Relaxed structures from a DFT study of these cases:
- In in place of one Ni atom in the top plane of the Ni-terminated δ-Ni2Si(100) surface; axes b < a < c
- In in place of one Ni atom 0.7 Å below the Ni-terminated δ-Ni2Si(100) surface; axes b < a < c
- In in place of one Ni atom 3.8 Å below the Ni-terminated δ-Ni2Si(100) surface; axes b < a < c
- In in place of one Ni atom 4.4 Å below the Ni-terminated δ-Ni2Si(100) surface; axes b < a < c

They can include metastable forms, forms that only their symmetry keeps from distorting, and reference structures, such as a clean host or a free molecule. Many lattices were held, and may come from another functional. Learned potentials proposed many of the starting structures, and made any amorphous part.

A slab (1 In, 39 Ni and 20 Si atoms), relaxed in rev-vdW-DF2 with the first 24 atoms held:
60
Lattice="7.9554 0 0 -3.4654 6.5672 0 0 0 25.6" pbc="T T F"
Ni 0.833 1.489 5.5
Ni -0.9 4.773 5.5
Ni 3.056 2.662 6.145
Ni 1.323 5.945 6.145
Si 6.811 0.446 6.372
Si 5.078 3.729 6.372
Si 2.833 0.446 6.732
Si 1.101 3.729 6.732
Ni -0.922 2.662 6.958
Ni -2.655 5.945 6.958
Ni 4.811 1.489 7.603
Ni 3.078 4.773 7.603
Ni 1.412 1.794 8.006
Ni -0.321 5.078 8.006
Ni 7.145 0.622 8.652
Ni 5.412 3.905 8.652
Si 3.39 2.838 8.878
Si 1.657 6.122 8.878
Si -0.588 2.838 9.238
Si -2.321 6.122 9.238
Ni 3.167 0.622 9.464
Ni 1.434 3.905 9.464
Ni 5.39 1.794 10.109
Ni 3.657 5.078 10.109
Ni 0.82 1.483 10.529
Ni -0.911 4.766 10.529
Ni 3.055 2.658 11.142
Ni 1.318 5.948 11.143
Si 6.809 0.447 11.392
Si 5.079 3.728 11.389
Si 2.826 0.442 11.744
Si 1.092 3.726 11.744
Ni -0.916 2.665 12.017
Ni -2.654 5.946 12.015
Ni 4.804 1.486 12.602
Ni 3.06 4.765 12.575
Ni 1.401 1.782 13.023
Ni -0.339 5.077 13.025
Ni 7.145 0.633 13.661
Ni 5.42 3.9 13.658
Si 3.389 2.842 13.885
Si 1.66 6.122 13.884
Si -0.627 2.82 14.331
Si -2.344 6.109 14.318
Ni 3.151 0.615 14.442
Ni 1.399 3.888 14.449
Ni 3.611 5.051 15
Ni 5.353 1.78 15.103
Ni 0.888 1.546 15.561
Ni -0.825 4.786 15.563
Ni 3.059 2.619 16.124
Ni 1.284 5.977 16.122
Si 6.794 0.406 16.507
Si 5.034 3.738 16.527
Si 2.794 0.429 16.735
Ni -2.661 5.943 16.722
Ni -0.955 2.644 16.819
Si 1.105 3.734 16.79
Ni 3.073 4.778 17.348
In 4.861 1.493 18.339

A slab (1 In, 39 Ni and 20 Si atoms), relaxed in rev-vdW-DF2 with the first 24 atoms held:
60
Lattice="7.9554 0 0 -3.4654 6.5672 0 0 0 25.6" pbc="T T F"
Ni 0.833 1.489 5.5
Ni -0.9 4.773 5.5
Ni 3.056 2.662 6.145
Ni 1.323 5.945 6.145
Si 6.811 0.446 6.372
Si 5.078 3.729 6.372
Si 2.833 0.446 6.732
Si 1.101 3.729 6.732
Ni -0.922 2.662 6.958
Ni -2.655 5.945 6.958
Ni 4.811 1.489 7.603
Ni 3.078 4.773 7.603
Ni 1.412 1.794 8.006
Ni -0.321 5.078 8.006
Ni 7.145 0.622 8.652
Ni 5.412 3.905 8.652
Si 3.39 2.838 8.878
Si 1.657 6.122 8.878
Si -0.588 2.838 9.238
Si -2.321 6.122 9.238
Ni 3.167 0.622 9.464
Ni 1.434 3.905 9.464
Ni 5.39 1.794 10.109
Ni 3.657 5.078 10.109
Ni 0.83 1.502 10.531
Ni -0.891 4.763 10.531
Ni 3.061 2.666 11.144
Ni 1.329 5.948 11.144
Si 6.812 0.458 11.376
Si 5.089 3.724 11.376
Si 2.835 0.447 11.747
Si 1.106 3.732 11.754
Ni -2.646 5.95 11.948
Ni -0.902 2.672 12.034
Ni 4.795 1.481 12.587
Ni 3.08 4.775 12.592
Ni 1.422 1.799 13.047
Ni -0.312 5.084 13.047
Ni 7.156 0.643 13.63
Ni 5.437 3.903 13.63
Si 3.415 2.852 13.913
Si 1.682 6.137 13.914
Si -2.324 6.12 14.204
Si -0.583 2.841 14.363
Ni 3.141 0.609 14.516
Ni 1.437 3.907 14.47
Ni 5.363 1.781 15.011
Ni 3.721 5.111 15.059
Ni 0.862 1.357 15.615
Ni -0.993 4.87 15.615
Ni 2.987 2.665 16.136
Ni 1.286 5.885 16.136
Si 6.746 0.412 16.594
Si 5.015 3.695 16.597
Ni -0.914 2.665 16.718
Si 2.882 0.471 16.843
Si 1.096 3.725 16.823
Ni 4.834 1.501 17.37
Ni 3.157 4.814 17.426
In -2.586 5.986 18.319

A slab (1 In, 39 Ni and 20 Si atoms), relaxed in rev-vdW-DF2 with the first 24 atoms held:
60
Lattice="7.9554 0 0 -3.4654 6.5672 0 0 0 25.6" pbc="T T F"
Ni 0.833 1.489 5.5
Ni -0.9 4.773 5.5
Ni 3.056 2.662 6.145
Ni 1.323 5.945 6.145
Si 6.811 0.446 6.372
Si 5.078 3.729 6.372
Si 2.833 0.446 6.732
Si 1.101 3.729 6.732
Ni -0.922 2.662 6.958
Ni -2.655 5.945 6.958
Ni 4.811 1.489 7.603
Ni 3.078 4.773 7.603
Ni 1.412 1.794 8.006
Ni -0.321 5.078 8.006
Ni 7.145 0.622 8.652
Ni 5.412 3.905 8.652
Si 3.39 2.838 8.878
Si 1.657 6.122 8.878
Si -0.588 2.838 9.238
Si -2.321 6.122 9.238
Ni 3.167 0.622 9.464
Ni 1.434 3.905 9.464
Ni 5.39 1.794 10.109
Ni 3.657 5.078 10.109
Ni 0.906 1.528 10.488
Ni -0.898 4.774 10.523
Si 6.86 0.471 11.2
Ni 3.092 2.681 11.175
Ni 1.344 5.956 11.169
Si 5.108 3.745 11.532
Si 2.862 0.444 11.753
Si 1.116 3.755 11.753
Ni -0.894 2.674 11.92
Ni -2.629 5.962 11.921
Ni 4.83 1.524 12.623
Ni 3.119 4.769 12.624
Ni 1.361 1.768 12.994
Ni -0.416 5.028 13.035
Ni 7.17 0.636 13.376
Si 3.264 2.771 13.726
Si 1.616 6.101 13.852
Si -0.618 2.814 14.21
Si -2.359 6.113 14.211
Ni 3.151 0.601 14.46
Ni 1.408 3.906 14.46
Ni 5.737 1.369 15.126
Ni 3.501 5.61 15.127
In 4.985 3.683 15.539
Ni -0.758 4.848 15.513
Ni 0.635 1.388 15.616
Ni 2.802 2.53 16.048
Ni 1.282 5.926 16.246
Si 2.761 0.394 16.828
Si 1.015 3.703 16.828
Ni -1.041 2.747 17.05
Ni -2.654 5.804 17.05
Si 6.727 0.405 17.056
Ni 4.684 1.621 17.424
Ni 3.113 4.598 17.424
Si 5.119 3.753 18.211

A slab (1 In, 39 Ni and 20 Si atoms), relaxed in rev-vdW-DF2 with the first 24 atoms held:
60
Lattice="7.9554 0 0 -3.4654 6.5672 0 0 0 25.6" pbc="T T F"
Ni 0.833 1.489 5.5
Ni -0.9 4.773 5.5
Ni 3.056 2.662 6.145
Ni 1.323 5.945 6.145
Si 6.811 0.446 6.372
Si 5.078 3.729 6.372
Si 2.833 0.446 6.732
Si 1.101 3.729 6.732
Ni -0.922 2.662 6.958
Ni -2.655 5.945 6.958
Ni 4.811 1.489 7.603
Ni 3.078 4.773 7.603
Ni 1.412 1.794 8.006
Ni -0.321 5.078 8.006
Ni 7.145 0.622 8.652
Ni 5.412 3.905 8.652
Si 3.39 2.838 8.878
Si 1.657 6.122 8.878
Si -0.588 2.838 9.238
Si -2.321 6.122 9.238
Ni 3.167 0.622 9.464
Ni 1.434 3.905 9.464
Ni 5.39 1.794 10.109
Ni 3.657 5.078 10.109
Ni 0.849 1.498 10.52
Ni -0.872 4.788 10.546
Ni 1.363 5.967 11.136
Ni 3.056 2.662 11.188
Si 5.107 3.745 11.222
Si 6.858 0.471 11.306
Si 2.845 0.427 11.741
Si 1.091 3.75 11.74
Ni -0.923 2.707 12.077
Ni -2.619 5.921 12.077
Ni 4.801 1.491 12.627
Ni 3.074 4.764 12.627
Ni 1.35 1.763 13.011
Ni -0.222 5.131 13.07
Ni 7.14 0.621 13.514
Si 3.197 2.737 13.81
In 5.471 3.938 13.941
Si 1.715 6.153 13.983
Si -0.333 2.617 14.543
Si -2.361 6.459 14.543
Ni 3.242 0.63 14.575
Ni 1.483 3.965 14.575
Ni 5.581 1.633 15.142
Ni 3.631 5.33 15.143
Ni -0.709 4.875 15.684
Ni 1.305 1.739 15.895
Ni 3.436 2.863 16.081
Ni 1.435 6.006 16.288
Si 3.041 0.58 16.931
Ni -0.725 2.69 16.858
Si 1.328 3.827 16.932
Ni -2.521 6.094 16.858
Si 6.855 0.47 17.015
Si 5.311 3.853 17.155
Ni 4.963 1.628 17.556
Ni 3.278 4.821 17.556

A slab (1 In, 39 Ni and 20 Si atoms), relaxed in rev-vdW-DF2 with the first 24 atoms held:
60
Lattice="7.9554 0 0 -3.4654 6.5672 0 0 0 25.6" pbc="T T F"
Ni 0.833 1.489 5.5
Ni -0.9 4.773 5.5
Ni 3.056 2.662 6.145
Ni 1.323 5.945 6.145
Si 6.811 0.446 6.372
Si 5.078 3.729 6.372
Si 2.833 0.446 6.732
Si 1.101 3.729 6.732
Ni -0.922 2.662 6.958
Ni -2.655 5.945 6.958
Ni 4.811 1.489 7.603
Ni 3.078 4.773 7.603
Ni 1.412 1.794 8.006
Ni -0.321 5.078 8.006
Ni 7.145 0.622 8.652
Ni 5.412 3.905 8.652
Si 3.39 2.838 8.878
Si 1.657 6.122 8.878
Si -0.588 2.838 9.238
Si -2.321 6.122 9.238
Ni 3.167 0.622 9.464
Ni 1.434 3.905 9.464
Ni 5.39 1.794 10.109
Ni 3.657 5.078 10.109
Ni 0.74 1.441 10.587
Ni -0.966 4.738 10.565
Ni 3.112 2.691 11.114
Ni 1.249 5.906 11.132
Si 6.72 0.398 11.478
Si 5.065 3.721 11.498
Si 2.737 0.556 11.648
Si 1.139 3.587 11.649
Ni -0.935 2.627 12.152
Ni -2.692 5.954 12.152
Ni 4.721 1.389 12.701
Ni 2.947 4.754 12.701
Ni 1.428 1.802 13.125
In -0.389 5.042 13.191
Ni 7.146 0.623 13.728
Ni 5.338 3.865 13.773
Si 3.329 2.805 14.079
Si 1.806 6.199 14.342
Si -0.715 2.693 14.611
Si -2.512 6.099 14.61
Ni 3.089 0.558 14.696
Ni 1.339 3.876 14.696
Ni 5.239 1.797 15.219
Ni 3.576 4.951 15.219
Ni 0.899 1.523 15.723
Ni -0.997 4.721 15.822
Ni 2.996 2.63 16.318
Ni 1.176 5.867 16.457
Si 2.712 0.432 17.027
Ni -1.002 2.52 16.963
Si 1.022 3.635 17.027
Ni -2.816 5.959 16.963
Si 4.982 3.678 17.071
Si 6.571 0.319 17.309
Ni 4.669 1.474 17.661
Ni 2.987 4.664 17.662
